Relaxed structures: Sb(0001) on NaCl(001) (rock salt structure)

The metal film is strained to fit the substrate, and the learned potential PET-MAD placed it. DFT then relaxed the substrate's upper half and the film's two nearest planes, with the rest of the film rigid.

The substrate's slab alone (24 Cl and 24 Na atoms), relaxed in r2SCAN+rVV10:
48
Lattice="-7.8732 0 0 -3.9366 -15.7464 0 0 0 29.1269" pbc="T T F"
Cl -7.872 -11.81 5.5
Cl -3.935 -11.81 5.5
Cl -7.872 -7.873 5.5
Cl -3.935 -7.873 5.5
Cl -7.872 -3.937 5.5
Cl -3.935 -3.937 5.5
Cl -7.872 0 5.5
Cl -3.935 0 5.5
Na -9.84 -13.778 5.595
Na -5.903 -13.778 5.595
Na -9.84 -9.841 5.595
Na -5.903 -9.841 5.595
Na -5.903 -5.904 5.595
Na -1.966 -5.904 5.595
Na -5.903 -1.968 5.595
Na -1.966 -1.968 5.595
Cl -9.841 -13.778 8.342
Cl -5.905 -13.778 8.342
Na -7.873 -11.81 8.342
Na -3.937 -11.81 8.342
Cl -9.841 -9.841 8.342
Cl -5.905 -9.841 8.342
Na -7.873 -7.873 8.342
Na -3.937 -7.873 8.342
Cl -5.905 -5.905 8.342
Cl -1.968 -5.905 8.342
Na -7.873 -3.937 8.342
Na -3.937 -3.937 8.342
Cl -5.905 -1.968 8.342
Cl -1.968 -1.968 8.342
Na -3.937 0 8.342
Na 0 0 8.342
Na -9.83 -13.77 11.089
Na -5.893 -13.77 11.089
Na -9.83 -9.834 11.089
Na -5.893 -9.834 11.089
Na -5.893 -5.897 11.089
Na -1.956 -5.897 11.089
Na -5.893 -1.96 11.089
Na -1.956 -1.96 11.089
Cl -11.8 -15.74 11.181
Cl -7.863 -15.74 11.181
Cl -7.863 -11.803 11.181
Cl -3.926 -11.803 11.181
Cl -7.863 -7.867 11.181
Cl -3.926 -7.867 11.181
Cl -7.863 -3.93 11.181
Cl -3.926 -3.93 11.181

The strained film alone (42 Sb atoms), relaxed in r2SCAN+rVV10:
42
Lattice="-7.8732 0 0 -3.9366 -15.7464 0 0 0 29.1269" pbc="T T F"
Sb -5.923 -15.454 13.529
Sb -9.859 -13.204 13.529
Sb -5.923 -10.955 13.529
Sb -9.859 -8.705 13.529
Sb -5.923 -6.456 13.529
Sb -1.986 -4.206 13.529
Sb -5.923 -1.957 13.529
Sb -11.169 -15.453 14.966
Sb -7.232 -13.204 14.966
Sb -3.296 -10.954 14.966
Sb -7.232 -8.705 14.966
Sb -3.296 -6.455 14.966
Sb -7.232 -4.206 14.966
Sb -3.296 -1.956 14.966
Sb -8.585 -15.454 17.169
Sb -4.649 -13.204 17.169
Sb -8.585 -10.955 17.169
Sb -4.649 -8.705 17.169
Sb -8.585 -6.456 17.169
Sb -4.649 -4.207 17.169
Sb -0.712 -1.957 17.169
Sb -5.961 -15.454 18.68
Sb -9.898 -13.204 18.68
Sb -5.961 -10.955 18.68
Sb -9.898 -8.706 18.68
Sb -5.961 -6.456 18.68
Sb -2.024 -4.207 18.68
Sb -5.961 -1.957 18.68
Sb -11.21 -15.454 20.951
Sb -7.273 -13.204 20.951
Sb -3.337 -10.955 20.951
Sb -7.273 -8.706 20.951
Sb -3.337 -6.456 20.951
Sb -7.273 -4.207 20.951
Sb -3.337 -1.957 20.951
Sb -8.585 -15.454 22.461
Sb -4.649 -13.204 22.461
Sb -8.585 -10.955 22.461
Sb -4.649 -8.705 22.461
Sb -8.585 -6.456 22.461
Sb -4.649 -4.207 22.461
Sb -0.712 -1.957 22.461
